Relaxed structures from a DFT study of these cases, among others:
- an antiparallel bilayer of PtSe2 on HfSe2 in AbC AcB stacking; sites lettered from the bottom, anions in capitals, strained to a common lattice
- an antiparallel bilayer of PtSe2 on HfSe2 in AbC BaC stacking; sites lettered from the bottom, anions in capitals, strained to a common lattice
- an antiparallel bilayer of PtSe2 on HfSe2 midway between AbC AcB and AbC BaC stacking; sites lettered from the bottom, anions in capitals, strained to a common lattice
- an antiparallel bilayer of PtSe2 on HfSe2 in AbC CbA stacking; sites lettered from the bottom, anions in capitals, strained to a common lattice
- an antiparallel bilayer of PtSe2 on HfSe2 sliding from AbC AcB to AbC BaC stacking; sites lettered from the bottom, anions in capitals, strained to a common lattice
- an antiparallel bilayer of PtSe2 on HfSe2 with its upper layer shifted 1/6 of the cell's long diagonal from AbC CbA stacking; sites lettered from the bottom, anions in capitals, strained to a common lattice
- an antiparallel bilayer of PtSe2 on HfSe2 with its upper layer shifted 5/12 of the cell's long diagonal from AbC CbA stacking; sites lettered from the bottom, anions in capitals, strained to a common lattice
- an antiparallel bilayer of PtSe2 on HfSe2 with its upper layer shifted 7/12 of the cell's long diagonal from AbC CbA stacking; sites lettered from the bottom, anions in capitals, strained to a common lattice

They can include metastable forms, forms that only their symmetry keeps from distorting, and reference structures, such as a clean host or a free molecule. Many lattices were held, and may come from another functional.

A free-standing sheet (1 Hf and 2 Se atoms), relaxed in r2SCAN+rVV10:
3
Lattice="3.2182 -1.858 0 3.2182 1.858 0 0 0 18" pbc="T T F"
Se 0 0 7.428
Hf 2.145 0 9
Se 4.291 0 10.572

A free-standing sheet (1 Hf, 1 Pt and 4 Se atoms), relaxed in r2SCAN+rVV10:
6
Lattice="3.2182 -1.858 0 3.2182 1.858 0 0 0 23" pbc="T T F"
Se 0 0 6.739
Hf 2.145 0 8.313
Se 4.291 0 9.885
Se 4.291 0 13.637
Pt 2.145 0 14.949
Se 0 0 16.26

A free-standing sheet (1 Hf, 1 Pt and 4 Se atoms), relaxed in r2SCAN+rVV10 with the layers' lateral shift held:
6
Lattice="3.2182 -1.858 0 3.2182 1.858 0 0 0 23" pbc="T T F"
Se 0.001 0 6.878
Hf 2.148 0 8.451
Se 4.287 0 10.023
Se 5.366 0 13.5
Pt 3.217 0 14.811
Se 1.071 0 16.122

A free-standing sheet (1 Hf, 1 Pt and 4 Se atoms), relaxed in r2SCAN+rVV10:
6
Lattice="3.2182 -1.858 0 3.2182 1.858 0 0 0 23" pbc="T T F"
Se 0 0 7.057
Hf 2.145 0 8.63
Se 4.291 0 10.204
Se 0 0 13.32
Pt 4.291 0 14.63
Se 2.145 0 15.943

A free-standing sheet (1 Hf, 1 Pt and 4 Se atoms), relaxed in r2SCAN+rVV10 with the layers' lateral shift held:
6
Lattice="3.2182 -1.858 0 3.2182 1.858 0 0 0 23" pbc="T T F"
Se 6.435 0 7.027
Hf 2.144 0 8.6
Se 4.293 0 10.174
Se 0.535 0 13.35
Pt 4.827 0 14.66
Se 2.683 0 15.972

A free-standing sheet (1 Hf, 1 Pt and 4 Se atoms), relaxed in r2SCAN+rVV10 with the layers' lateral shift held:
6
Lattice="3.2182 -1.858 0 3.2182 1.858 0 0 0 23" pbc="T T F"
Se 0 0 6.993
Hf 2.145 0 8.566
Se 4.292 0 10.14
Se 1.073 0 13.385
Pt 5.363 0 14.694
Se 3.219 0 16.007

A free-standing sheet (1 Hf, 1 Pt and 4 Se atoms), relaxed in r2SCAN+rVV10 with the layers' lateral shift held:
6
Lattice="3.2182 -1.858 0 3.2182 1.858 0 0 0 23" pbc="T T F"
Se 0 0 7.004
Hf 2.146 0 8.577
Se 4.29 0 10.151
Se 1.61 0 13.374
Pt 5.899 0 14.683
Se 3.754 0 15.996

A free-standing sheet (1 Hf, 1 Pt and 4 Se atoms), relaxed in r2SCAN+rVV10:
6
Lattice="3.2182 -1.858 0 3.2182 1.858 0 0 0 23" pbc="T T F"
Se 0 0 7.033
Hf 2.145 0 8.605
Se 4.291 0 10.179
Se 2.145 0 13.346
Pt 0 0 14.654
Se 4.291 0 15.967

A free-standing sheet (1 Hf, 1 Pt and 4 Se atoms), relaxed in r2SCAN+rVV10 with the layers' lateral shift held:
6
Lattice="3.2182 -1.858 0 3.2182 1.858 0 0 0 23" pbc="T T F"
Se 6.435 0 6.867
Hf 2.144 0 8.44
Se 4.294 0 10.013
Se 3.215 0 13.51
Pt 1.074 0 14.821
Se 5.365 0 16.132

A free-standing sheet (1 Hf and 2 Se atoms), relaxed in rev-vdW-DF2:
3
Lattice="3.2242 -1.8615 0 3.2242 1.8615 0 0 0 18" pbc="T T F"
Se 0 0 7.414
Hf 2.149 0 9
Se 4.299 0 10.586

A free-standing sheet (1 Pt and 2 Se atoms), relaxed in rev-vdW-DF2:
3
Lattice="3.2242 -1.8615 0 3.2242 1.8615 0 0 0 17" pbc="T T F"
Se 0 0 7.175
Pt 2.149 0 8.5
Se 4.299 0 9.825

A free-standing sheet (1 Hf, 1 Pt and 4 Se atoms), relaxed in rev-vdW-DF2:
6
Lattice="3.2242 -1.8615 0 3.2242 1.8615 0 0 0 24" pbc="T T F"
Se 0 0 7.263
Hf 2.149 0 8.852
Se 4.299 0 10.438
Se 4.299 0 14.085
Pt 2.149 0 15.411
Se 0 0 16.736

A free-standing sheet (1 Hf, 1 Pt and 4 Se atoms), relaxed in rev-vdW-DF2 with the layers' lateral shift held:
6
Lattice="3.2242 -1.8615 0 3.2242 1.8615 0 0 0 24" pbc="T T F"
Se 0.001 0 7.397
Hf 2.152 0 8.985
Se 4.295 0 10.572
Se 5.377 0 13.952
Pt 3.223 0 15.277
Se 1.073 0 16.603

A free-standing sheet (1 Hf, 1 Pt and 4 Se atoms), relaxed in rev-vdW-DF2:
6
Lattice="3.2242 -1.8615 0 3.2242 1.8615 0 0 0 24" pbc="T T F"
Se 0 0 7.575
Hf 2.149 0 9.163
Se 4.299 0 10.754
Se 0 0 13.772
Pt 4.299 0 15.097
Se 2.149 0 16.424

A free-standing sheet (1 Hf, 1 Pt and 4 Se atoms), relaxed in rev-vdW-DF2 with the layers' lateral shift held:
6
Lattice="3.2242 -1.8615 0 3.2242 1.8615 0 0 0 24" pbc="T T F"
Se 6.448 0 7.546
Hf 2.149 0 9.133
Se 4.301 0 10.723
Se 0.536 0 13.803
Pt 4.837 0 15.127
Se 2.688 0 16.454

A free-standing sheet (1 Hf, 1 Pt and 4 Se atoms), relaxed in rev-vdW-DF2 with the layers' lateral shift held:
6
Lattice="3.2242 -1.8615 0 3.2242 1.8615 0 0 0 24" pbc="T T F"
Se 0 0 7.514
Hf 2.149 0 9.102
Se 4.3 0 10.692
Se 1.075 0 13.834
Pt 5.373 0 15.158
Se 3.225 0 16.485

A free-standing sheet (1 Hf, 1 Pt and 4 Se atoms), relaxed in rev-vdW-DF2 with the layers' lateral shift held:
6
Lattice="3.2242 -1.8615 0 3.2242 1.8615 0 0 0 24" pbc="T T F"
Se 0 0 7.529
Hf 2.15 0 9.115
Se 4.298 0 10.706
Se 1.613 0 13.821
Pt 5.91 0 15.143
Se 3.762 0 16.471

A free-standing sheet (1 Hf, 1 Pt and 4 Se atoms), relaxed in rev-vdW-DF2:
6
Lattice="3.2242 -1.8615 0 3.2242 1.8615 0 0 0 24" pbc="T T F"
Se 0 0 7.555
Hf 2.149 0 9.141
Se 4.299 0 10.733
Se 2.149 0 13.795
Pt 0 0 15.116
Se 4.299 0 16.444

A free-standing sheet (1 Hf, 1 Pt and 4 Se atoms), relaxed in rev-vdW-DF2 with the layers' lateral shift held:
6
Lattice="3.2242 -1.8615 0 3.2242 1.8615 0 0 0 24" pbc="T T F"
Se 6.447 0 7.388
Hf 2.148 0 8.976
Se 4.302 0 10.563
Se 3.222 0 13.961
Pt 1.077 0 15.286
Se 5.374 0 16.612

A free-standing sheet (1 Hf and 2 Se atoms), relaxed in optB86b-vdW:
3
Lattice="3.2206 -1.8594 0 3.2206 1.8594 0 0 0 18" pbc="T T F"
Se 0 0 7.412
Hf 2.147 0 9
Se 4.294 0 10.588

A free-standing sheet (1 Pt and 2 Se atoms), relaxed in optB86b-vdW:
3
Lattice="3.2206 -1.8594 0 3.2206 1.8594 0 0 0 17" pbc="T T F"
Se 0 0 7.174
Pt 2.147 0 8.5
Se 4.294 0 9.826

A free-standing sheet (1 Hf, 1 Pt and 4 Se atoms), relaxed in optB86b-vdW:
6
Lattice="3.2206 -1.8594 0 3.2206 1.8594 0 0 0 24" pbc="T T F"
Se 0 0 7.26
Hf 2.147 0 8.851
Se 4.294 0 10.438
Se 4.294 0 14.085
Pt 2.147 0 15.412
Se 0 0 16.739

A free-standing sheet (1 Hf, 1 Pt and 4 Se atoms), relaxed in optB86b-vdW with the layers' lateral shift held:
6
Lattice="3.2206 -1.8594 0 3.2206 1.8594 0 0 0 24" pbc="T T F"
Se 0.002 0 7.393
Hf 2.149 0 8.983
Se 4.29 0 10.572
Se 5.371 0 13.953
Pt 3.219 0 15.279
Se 1.072 0 16.607

A free-standing sheet (1 Hf, 1 Pt and 4 Se atoms), relaxed in optB86b-vdW:
6
Lattice="3.2206 -1.8594 0 3.2206 1.8594 0 0 0 24" pbc="T T F"
Se 0 0 7.571
Hf 2.147 0 9.16
Se 4.294 0 10.752
Se 0 0 13.774
Pt 4.294 0 15.1
Se 2.147 0 16.429

A free-standing sheet (1 Hf, 1 Pt and 4 Se atoms), relaxed in optB86b-vdW with the layers' lateral shift held:
6
Lattice="3.2206 -1.8594 0 3.2206 1.8594 0 0 0 24" pbc="T T F"
Se 6.44 0 7.541
Hf 2.146 0 9.13
Se 4.296 0 10.722
Se 0.535 0 13.804
Pt 4.831 0 15.13
Se 2.685 0 16.458

A free-standing sheet (1 Hf, 1 Pt and 4 Se atoms), relaxed in optB86b-vdW with the layers' lateral shift held:
6
Lattice="3.2206 -1.8594 0 3.2206 1.8594 0 0 0 24" pbc="T T F"
Se 0 0 7.51
Hf 2.147 0 9.098
Se 4.295 0 10.69
Se 1.073 0 13.836
Pt 5.367 0 15.161
Se 3.222 0 16.49

A free-standing sheet (1 Hf, 1 Pt and 4 Se atoms), relaxed in optB86b-vdW with the layers' lateral shift held:
6
Lattice="3.2206 -1.8594 0 3.2206 1.8594 0 0 0 24" pbc="T T F"
Se 0 0 7.523
Hf 2.148 0 9.111
Se 4.293 0 10.703
Se 1.611 0 13.824
Pt 5.903 0 15.148
Se 3.758 0 16.477

A free-standing sheet (1 Hf, 1 Pt and 4 Se atoms), relaxed in optB86b-vdW:
6
Lattice="3.2206 -1.8594 0 3.2206 1.8594 0 0 0 24" pbc="T T F"
Se 0 0 7.55
Hf 2.147 0 9.138
Se 4.294 0 10.731
Se 2.147 0 13.797
Pt 0 0 15.12
Se 4.294 0 16.449

A free-standing sheet (1 Hf, 1 Pt and 4 Se atoms), relaxed in optB86b-vdW with the layers' lateral shift held:
6
Lattice="3.2206 -1.8594 0 3.2206 1.8594 0 0 0 24" pbc="T T F"
Se 6.44 0 7.384
Hf 2.146 0 8.973
Se 4.297 0 10.562
Se 3.218 0 13.962
Pt 1.075 0 15.288
Se 5.368 0 16.616

A free-standing sheet (1 Pt and 2 Se atoms), relaxed in LDA:
3
Lattice="3.1839 -1.8382 0 3.1839 1.8382 0 0 0 17" pbc="T T F"
Se 0 0 7.204
Pt 2.123 0 8.5
Se 4.245 0 9.796

A free-standing sheet (1 Hf, 1 Pt and 4 Se atoms), relaxed in LDA:
6
Lattice="3.1839 -1.8382 0 3.1839 1.8382 0 0 0 23" pbc="T T F"
Se 0 0 6.861
Hf 2.123 0 8.428
Se 4.245 0 9.993
Se 4.245 0 13.544
Pt 2.123 0 14.842
Se 0 0 16.139

A free-standing sheet (1 Hf, 1 Pt and 4 Se atoms), relaxed in LDA with the layers' lateral shift held:
6
Lattice="3.1839 -1.8382 0 3.1839 1.8382 0 0 0 23" pbc="T T F"
Se 0.001 0 7.001
Hf 2.124 0 8.568
Se 4.243 0 10.135
Se 5.309 0 13.404
Pt 3.182 0 14.701
Se 1.061 0 15.999

A free-standing sheet (1 Hf, 1 Pt and 4 Se atoms), relaxed in LDA:
6
Lattice="3.1839 -1.8382 0 3.1839 1.8382 0 0 0 23" pbc="T T F"
Se 0 0 7.192
Hf 2.123 0 8.758
Se 4.245 0 10.331
Se 0 0 13.21
Pt 4.245 0 14.509
Se 2.123 0 15.807

A free-standing sheet (1 Hf, 1 Pt and 4 Se atoms), relaxed in LDA with the layers' lateral shift held:
6
Lattice="3.1839 -1.8382 0 3.1839 1.8382 0 0 0 23" pbc="T T F"
Se -0.001 0 7.161
Hf 2.122 0 8.727
Se 4.247 0 10.299
Se 0.529 0 13.242
Pt 4.776 0 14.54
Se 2.654 0 15.838

A free-standing sheet (1 Hf, 1 Pt and 4 Se atoms), relaxed in LDA with the layers' lateral shift held:
6
Lattice="3.1839 -1.8382 0 3.1839 1.8382 0 0 0 23" pbc="T T F"
Se 0 0 7.129
Hf 2.122 0 8.694
Se 4.246 0 10.266
Se 1.061 0 13.275
Pt 5.306 0 14.572
Se 3.185 0 15.871

A free-standing sheet (1 Hf, 1 Pt and 4 Se atoms), relaxed in LDA with the layers' lateral shift held:
6
Lattice="3.1839 -1.8382 0 3.1839 1.8382 0 0 0 23" pbc="T T F"
Se 0 0 7.142
Hf 2.123 0 8.706
Se 4.245 0 10.279
Se 1.593 0 13.263
Pt 5.836 0 14.559
Se 3.715 0 15.859

A free-standing sheet (1 Hf, 1 Pt and 4 Se atoms), relaxed in LDA:
6
Lattice="3.1839 -1.8382 0 3.1839 1.8382 0 0 0 23" pbc="T T F"
Se 0 0 7.17
Hf 2.123 0 8.733
Se 4.245 0 10.307
Se 2.123 0 13.236
Pt 0 0 14.53
Se 4.245 0 15.83

A free-standing sheet (1 Hf, 1 Pt and 4 Se atoms), relaxed in LDA with the layers' lateral shift held:
6
Lattice="3.1839 -1.8382 0 3.1839 1.8382 0 0 0 23" pbc="T T F"
Se 6.367 0 6.989
Hf 2.123 0 8.556
Se 4.246 0 10.123
Se 3.182 0 13.416
Pt 1.063 0 14.713
Se 5.306 0 16.011

A free-standing sheet (1 Hf, 1 Pt and 4 Se atoms), relaxed in r2SCAN+rVV10 with the layers' lateral shift held:
6
Lattice="3.2182 -1.858 0 3.2182 1.858 0 0 0 23" pbc="T T F"
Se 3.218 1.856 6.944
Hf 2.145 -0.002 8.517
Se 4.292 0.004 10.09
Se 1.073 0.461 13.434
Pt 5.363 0.466 14.744
Se 3.219 0.466 16.056
